Relaxed structures from a DFT study of these cases:
- a bilayer of α-In2Se3 (fourfold side down) on α-In2Se3 (fourfold side up) in AcBbA BcCaB stacking; at -1% biaxial strain, sites lettered from the bottom, anions in capitals
- a bilayer of α-In2Se3 (fourfold side down) on α-In2Se3 (fourfold side up) midway between AcBbA BcCaB and AcBbA CaAbC stacking; at -1% biaxial strain, sites lettered from the bottom, anions in capitals
- a bilayer of α-In2Se3 (fourfold side down) on α-In2Se3 (fourfold side up) in AcBbA AbBcA stacking; at -1% biaxial strain, sites lettered from the bottom, anions in capitals
- a bilayer of α-In2Se3 (fourfold side down) on α-In2Se3 (fourfold side up) sliding from AcBbA BcCaB to AcBbA CaAbC stacking; at -1% biaxial strain, sites lettered from the bottom, anions in capitals
- a bilayer of α-In2Se3 (fourfold side down) on α-In2Se3 (fourfold side up) with its upper layer shifted 5/12 of the cell's long diagonal from AcBbA AbBcA stacking; at -1% biaxial strain, sites lettered from the bottom, anions in capitals

They can include metastable forms, forms that only their symmetry keeps from distorting, and reference structures, such as a clean host or a free molecule. Many lattices were held, and may come from another functional.

A free-standing sheet (2 In and 3 Se atoms), relaxed in r2SCAN+rVV10:
5
Lattice="3.4532 -1.9937 0 3.4532 1.9937 0 0 0 21" pbc="T T F"
Se 0 0 7.097
In 2.302 0 8.364
Se 2.302 0 10.872
In 4.604 0 12.571
Se 0 0 13.903

A free-standing sheet (4 In and 6 Se atoms), relaxed in r2SCAN+rVV10:
10
Lattice="3.4532 -1.9937 0 3.4532 1.9937 0 0 0 31" pbc="T T F"
Se 0 0 6.741
In 4.604 0 8.073
Se 2.302 0 9.772
In 2.302 0 12.279
Se 0 0 13.548
Se 0 0 17.452
In 2.302 0 18.721
Se 2.302 0 21.228
In 4.604 0 22.927
Se 0 0 24.259

A free-standing sheet (4 In and 6 Se atoms), relaxed in r2SCAN+rVV10 with the layers' lateral shift held:
10
Lattice="3.4532 -1.9937 0 3.4532 1.9937 0 0 0 31" pbc="T T F"
Se 0.969 0 7.36
In 5.62 0 8.681
Se 2.846 0 10.571
In 1.025 0 12.508
Se 5.655 0 13.813
Se 1.119 0 16.951
In 3.421 0 18.217
Se 3.467 0 20.724
In 5.781 0 22.422
Se 1.175 0 23.754

A free-standing sheet (4 In and 6 Se atoms), relaxed in r2SCAN+rVV10:
10
Lattice="3.4532 -1.9937 0 3.4532 1.9937 0 0 0 31" pbc="T T F"
Se 0 0 7.118
In 4.604 0 8.45
Se 2.302 0 10.148
In 2.302 0 12.656
Se 0 0 13.922
Se 2.302 0 17.078
In 4.604 0 18.344
Se 4.604 0 20.851
In 0 0 22.55
Se 2.302 0 23.882

A free-standing sheet (4 In and 6 Se atoms), relaxed in r2SCAN+rVV10 with the layers' lateral shift held:
10
Lattice="3.4532 -1.9937 0 3.4532 1.9937 0 0 0 31" pbc="T T F"
Se 6.849 0 7.095
In 4.544 0 8.427
Se 2.269 0 10.126
In 2.379 0 12.631
Se 0.074 0 13.898
Se 2.815 0 17.102
In 5.118 0 18.368
Se 5.206 0 20.874
In 0.626 0 22.573
Se 2.926 0 23.905

A free-standing sheet (4 In and 6 Se atoms), relaxed in r2SCAN+rVV10 with the layers' lateral shift held:
10
Lattice="3.4532 -1.9937 0 3.4532 1.9937 0 0 0 31" pbc="T T F"
Se 6.9 0 7.052
In 4.598 0 8.384
Se 2.296 0 10.083
In 2.313 0 12.59
Se 0.007 0 13.857
Se 3.46 0 17.143
In 5.766 0 18.41
Se 5.749 0 20.917
In 1.145 0 22.616
Se 3.447 0 23.948

A free-standing sheet (2 In and 3 Se atoms), relaxed in r2SCAN+rVV10:
5
Lattice="3.429 -1.9937 0 3.429 1.9937 0 0 0 21" pbc="T T F"
Se 0.015 0 7.089
In 2.309 0 8.364
Se 2.273 0 10.87
In 4.556 0 12.574
Se 6.849 0 13.912

A free-standing sheet (2 In and 3 Se atoms), relaxed in r2SCAN+rVV10:
5
Lattice="3.4774 -1.9937 0 3.4774 1.9937 0 0 0 21" pbc="T T F"
Se 6.942 0 7.106
In 2.298 0 8.365
Se 2.329 0 10.873
In 4.651 0 12.569
Se 0.008 0 13.894

A free-standing sheet (2 In and 3 Se atoms), relaxed in rev-vdW-DF2:
5
Lattice="3.478 -2.008 0 3.478 2.008 0 0 0 21" pbc="T T F"
Se 0 0 7.062
In 2.319 0 8.351
Se 2.319 0 10.888
In 4.637 0 12.584
Se 0 0 13.938

A free-standing sheet (4 In and 6 Se atoms), relaxed in rev-vdW-DF2:
10
Lattice="3.478 -2.008 0 3.478 2.008 0 0 0 31" pbc="T T F"
Se 0 0 6.711
In 4.637 0 8.065
Se 2.319 0 9.761
In 2.319 0 12.298
Se 0 0 13.591
Se 0 0 17.409
In 2.319 0 18.702
Se 2.319 0 21.239
In 4.637 0 22.935
Se 0 0 24.289

A free-standing sheet (4 In and 6 Se atoms), relaxed in rev-vdW-DF2 with the layers' lateral shift held:
10
Lattice="3.478 -2.008 0 3.478 2.008 0 0 0 31" pbc="T T F"
Se 0.982 0 7.367
In 5.664 0 8.707
Se 2.893 0 10.607
In 1.014 0 12.532
Se 5.678 0 13.868
Se 1.123 0 16.882
In 3.442 0 18.168
Se 3.493 0 20.708
In 5.826 0 22.402
Se 1.188 0 23.76

A free-standing sheet (4 In and 6 Se atoms), relaxed in rev-vdW-DF2:
10
Lattice="3.478 -2.008 0 3.478 2.008 0 0 0 31" pbc="T T F"
Se 0 0 7.098
In 4.637 0 8.452
Se 2.319 0 10.148
In 2.319 0 12.685
Se 0 0 13.977
Se 2.319 0 17.025
In 4.637 0 18.315
Se 4.637 0 20.852
In 0 0 22.548
Se 2.319 0 23.902

A free-standing sheet (4 In and 6 Se atoms), relaxed in rev-vdW-DF2 with the layers' lateral shift held:
10
Lattice="3.478 -2.008 0 3.478 2.008 0 0 0 31" pbc="T T F"
Se 6.894 0 7.068
In 4.572 0 8.422
Se 2.282 0 10.12
In 2.402 0 12.655
Se 0.08 0 13.947
Se 2.834 0 17.053
In 5.155 0 18.344
Se 5.244 0 20.88
In 0.631 0 22.578
Se 2.947 0 23.932

A free-standing sheet (4 In and 6 Se atoms), relaxed in rev-vdW-DF2 with the layers' lateral shift held:
10
Lattice="3.478 -2.008 0 3.478 2.008 0 0 0 31" pbc="T T F"
Se 6.944 0 7.028
In 4.624 0 8.382
Se 2.309 0 10.078
In 2.339 0 12.615
Se 0.016 0 13.906
Se 3.494 0 17.094
In 5.817 0 18.385
Se 5.787 0 20.922
In 1.146 0 22.618
Se 3.466 0 23.972

A free-standing sheet (2 In and 3 Se atoms), relaxed in rev-vdW-DF2:
5
Lattice="3.4537 -2.008 0 3.4537 2.008 0 0 0 21" pbc="T T F"
Se 0.011 0 7.053
In 2.321 0 8.35
Se 2.291 0 10.886
In 4.592 0 12.587
Se 6.901 0 13.947

A free-standing sheet (2 In and 3 Se atoms), relaxed in rev-vdW-DF2:
5
Lattice="3.5024 -2.008 0 3.5024 2.008 0 0 0 21" pbc="T T F"
Se 6.999 0 7.071
In 2.321 0 8.352
Se 2.343 0 10.889
In 4.678 0 12.582
Se 0.003 0 13.929

A free-standing sheet (2 In and 3 Se atoms), relaxed in optB86b-vdW:
5
Lattice="3.47 -2.0034 0 3.47 2.0034 0 0 0 21" pbc="T T F"
Se 0 0 7.06
In 2.313 0 8.353
Se 2.313 0 10.887
In 4.627 0 12.584
Se 0 0 13.94

A free-standing sheet (4 In and 6 Se atoms), relaxed in optB86b-vdW:
10
Lattice="3.47 -2.0034 0 3.47 2.0034 0 0 0 31" pbc="T T F"
Se 0 0 6.715
In 4.627 0 8.072
Se 2.313 0 9.768
In 2.313 0 12.303
Se 0 0 13.599
Se 0 0 17.401
In 2.313 0 18.697
Se 2.313 0 21.232
In 4.627 0 22.928
Se 0 0 24.285

A free-standing sheet (4 In and 6 Se atoms), relaxed in optB86b-vdW with the layers' lateral shift held:
10
Lattice="3.47 -2.0034 0 3.47 2.0034 0 0 0 31" pbc="T T F"
Se 0.983 0 7.368
In 5.653 0 8.71
Se 2.896 0 10.608
In 1.004 0 12.525
Se 5.657 0 13.865
Se 1.114 0 16.881
In 3.426 0 18.17
Se 3.489 0 20.708
In 5.818 0 22.402
Se 1.189 0 23.763

A free-standing sheet (4 In and 6 Se atoms), relaxed in optB86b-vdW:
10
Lattice="3.47 -2.0034 0 3.47 2.0034 0 0 0 31" pbc="T T F"
Se 0 0 7.095
In 4.627 0 8.451
Se 2.313 0 10.147
In 2.313 0 12.682
Se 0 0 13.977
Se 2.313 0 17.024
In 4.627 0 18.318
Se 4.627 0 20.852
In 0 0 22.548
Se 2.313 0 23.905

A free-standing sheet (4 In and 6 Se atoms), relaxed in optB86b-vdW with the layers' lateral shift held:
10
Lattice="3.47 -2.0034 0 3.47 2.0034 0 0 0 31" pbc="T T F"
Se 6.874 0 7.071
In 4.557 0 8.427
Se 2.274 0 10.125
In 2.402 0 12.657
Se 0.086 0 13.952
Se 2.818 0 17.048
In 5.133 0 18.342
Se 5.237 0 20.875
In 0.636 0 22.572
Se 2.947 0 23.929

A free-standing sheet (4 In and 6 Se atoms), relaxed in optB86b-vdW with the layers' lateral shift held:
10
Lattice="3.47 -2.0034 0 3.47 2.0034 0 0 0 31" pbc="T T F"
Se 6.925 0 7.025
In 4.611 0 8.382
Se 2.302 0 10.078
In 2.336 0 12.612
Se 0.019 0 13.906
Se 3.489 0 17.094
In 5.806 0 18.388
Se 5.771 0 20.922
In 1.141 0 22.618
Se 3.456 0 23.975

A free-standing sheet (2 In and 3 Se atoms), relaxed in optB86b-vdW:
5
Lattice="3.4457 -2.0034 0 3.4457 2.0034 0 0 0 21" pbc="T T F"
Se 0.013 0 7.052
In 2.318 0 8.352
Se 2.284 0 10.885
In 4.581 0 12.586
Se 6.884 0 13.948

A free-standing sheet (2 In and 3 Se atoms), relaxed in optB86b-vdW:
5
Lattice="3.4942 -2.0034 0 3.4942 2.0034 0 0 0 21" pbc="T T F"
Se 6.978 0 7.069
In 2.312 0 8.354
Se 2.34 0 10.888
In 4.671 0 12.581
Se 0.006 0 13.931

A free-standing sheet (2 In and 3 Se atoms), relaxed in LDA:
5
Lattice="3.4137 -1.9709 0 3.4137 1.9709 0 0 0 21" pbc="T T F"
Se 0 0 7.122
In 2.276 0 8.39
Se 2.276 0 10.886
In 4.552 0 12.546
Se 0 0 13.879

A free-standing sheet (4 In and 6 Se atoms), relaxed in LDA:
10
Lattice="3.4137 -1.9709 0 3.4137 1.9709 0 0 0 31" pbc="T T F"
Se 0 0 6.871
In 4.552 0 8.204
Se 2.276 0 9.863
In 2.276 0 12.359
Se 0 0 13.632
Se 0 0 17.368
In 2.276 0 18.641
Se 2.276 0 21.137
In 4.552 0 22.796
Se 0 0 24.129

A free-standing sheet (4 In and 6 Se atoms), relaxed in LDA with the layers' lateral shift held:
10
Lattice="3.4137 -1.9709 0 3.4137 1.9709 0 0 0 31" pbc="T T F"
Se 0.168 0 7.13
In 4.729 0 8.463
Se 2.382 0 10.13
In 2.048 0 12.607
Se 6.603 0 13.88
Se 1.265 0 17.114
In 3.538 0 18.386
Se 3.36 0 20.878
In 5.589 0 22.539
Se 1.04 0 23.873

A free-standing sheet (4 In and 6 Se atoms), relaxed in LDA:
10
Lattice="3.4137 -1.9709 0 3.4137 1.9709 0 0 0 31" pbc="T T F"
Se 0 0 7.282
In 4.552 0 8.615
Se 2.276 0 10.274
In 2.276 0 12.771
Se 0 0 14.045
Se 2.276 0 16.956
In 4.552 0 18.228
Se 4.552 0 20.726
In 0 0 22.384
Se 2.276 0 23.718

A free-standing sheet (4 In and 6 Se atoms), relaxed in LDA with the layers' lateral shift held:
10
Lattice="3.4137 -1.9709 0 3.4137 1.9709 0 0 0 31" pbc="T T F"
Se 6.773 0 7.25
In 4.495 0 8.583
Se 2.242 0 10.244
In 2.35 0 12.739
Se 0.071 0 14.012
Se 2.792 0 16.988
In 5.071 0 18.26
Se 5.142 0 20.757
In 0.61 0 22.417
Se 2.884 0 23.75

A free-standing sheet (4 In and 6 Se atoms), relaxed in LDA with the layers' lateral shift held:
10
Lattice="3.4137 -1.9709 0 3.4137 1.9709 0 0 0 31" pbc="T T F"
Se 6.815 0 7.208
In 4.538 0 8.541
Se 2.265 0 10.2
In 2.296 0 12.697
Se 0.016 0 13.969
Se 3.43 0 17.031
In 5.71 0 18.303
Se 5.679 0 20.8
In 1.124 0 22.459
Se 3.401 0 23.792

A free-standing sheet (2 In and 3 Se atoms), relaxed in LDA:
5
Lattice="3.3898 -1.9709 0 3.3898 1.9709 0 0 0 21" pbc="T T F"
Se 0.004 0 7.112
In 2.272 0 8.389
Se 2.251 0 10.884
In 4.513 0 12.548
Se 0 0 13.888

A free-standing sheet (2 In and 3 Se atoms), relaxed in LDA:
5
Lattice="3.4376 -1.9709 0 3.4376 1.9709 0 0 0 21" pbc="T T F"
Se 6.864 0 7.13
In 2.272 0 8.391
Se 2.304 0 10.888
In 4.596 0 12.543
Se 0.006 0 13.869

A free-standing sheet (4 In and 6 Se atoms), relaxed in r2SCAN+rVV10 with the layers' lateral shift held:
10
Lattice="3.4532 -1.9937 0 3.4532 1.9937 0 0 0 31" pbc="T T F"
Se 3.435 1.896 7.034
In 4.584 -0.103 8.366
Se 2.288 -0.055 10.068
In 2.33 0.129 12.568
Se 3.478 -1.867 13.836
Se 3.478 0.372 17.164
In 5.783 0.369 18.432
Se 5.741 0.554 20.932
In 1.131 0.601 22.634
Se 3.435 0.596 23.966
